Relaxed surfaces of CdHfO3 (R-3)

Miller indices refer to the conventional cell with roughly a = 5.5 Å, c = 15.2 Å. A slab's termination, or an adsorbate's site, needn't be the most stable one. Unless it was free, the lattice is the bulk crystal's, which may come from another functional.

A (0001) slab (6 Cd, 6 Hf and 18 O atoms), relaxed in r2SCAN:
30
Lattice="5.5174 0 0 -2.7587 4.7782 0 0 0 29.0346" pbc="T T F"
Cd 0 0 7.991
O 2.068 0.057 8.378
O 4.435 1.762 8.378
O 1.774 2.959 8.378
Hf 0 3.185 9.333
Hf 2.759 1.593 9.649
O 0.959 1.805 10.653
O -1.675 3.045 10.653
O 0.716 4.706 10.653
Cd 0 0 11.592
Cd 0 3.185 12.473
O 1.642 0.135 13.378
O 4.58 1.354 13.378
O 2.055 3.289 13.378
Hf 2.759 1.593 14.26
Hf 0 0 14.775
O 3.696 0.238 15.656
O 1.117 1.458 15.656
O 3.463 3.082 15.656
Cd 0 3.185 16.561
Cd 2.759 1.593 17.443
O -0.716 1.665 18.382
O 1.675 3.326 18.382
O -0.959 4.566 18.382
Hf 0 0 19.386
Hf 0 3.185 19.701
O 0.691 1.536 20.657
O -1.774 3.412 20.657
O 1.083 4.609 20.657
Cd 2.759 1.593 21.043

A (10-17) slab (12 Cd, 12 Hf and 36 O atoms), relaxed in r2SCAN:
60
Lattice="5.5174 0 0 -2.7587 12.2122 0 0 0 27.3709" pbc="T T F"
O -1.655 9.244 7.651
O 0.891 10.346 7.983
Cd 2.729 0.007 8.364
O -2.128 12.193 8.696
Hf -0.161 8.664 8.811
Hf 2.697 10.257 8.856
O -0.613 6.705 8.981
O 3.709 1.609 9.378
O 1.774 8.5 9.649
Cd 2.866 6.648 9.835
Cd -0.041 4.797 9.91
O 0.847 2.836 9.965
O -1.148 9.646 10.219
Hf -0.087 0.959 10.425
O 3.362 4.518 10.678
O 1.964 11.23 10.71
Hf 2.666 2.564 10.839
O 1.703 0.782 11.432
O 1.132 5.974 11.436
Cd -0.032 11.02 11.667
Cd 2.714 9.161 11.845
O 4.341 1.855 11.98
O 3.681 7.084 11.988
Hf 2.748 5.25 12.646
O 0.682 8.843 12.68
O 2.056 3.338 12.768
Hf 0.001 6.929 12.834
O -1.634 10.376 13.321
Cd -0.038 3.017 13.541
O -0.927 5.085 13.51
Cd 2.797 1.345 13.829
O 0.927 11.49 13.861
O 1.634 6.198 14.05
Hf -0.001 9.646 14.537
O 0.703 1.025 14.603
O -0.682 7.732 14.691
Hf 2.769 11.325 14.725
O 3.935 2.507 15.391
O 1.837 9.491 15.383
Cd 2.803 7.414 15.526
Cd 0.032 5.554 15.703
O 1.055 3.581 15.939
O -1.132 10.601 15.935
Hf 0.092 1.798 16.532
O 3.554 5.345 16.661
O 2.156 12.057 16.693
Hf 2.846 3.403 16.946
O 1.148 6.928 17.152
O 1.912 1.526 17.406
Cd 2.652 9.927 17.536
Cd 0.041 11.778 17.461
O -1.774 8.075 17.722
O 4.567 2.754 17.993
O 0.613 9.869 18.39
Hf 2.82 6.318 18.515
Hf 0.161 7.911 18.56
O 2.128 4.382 18.675
Cd 0.029 4.355 19.006
O -0.891 6.229 19.388
O 1.655 7.33 19.72
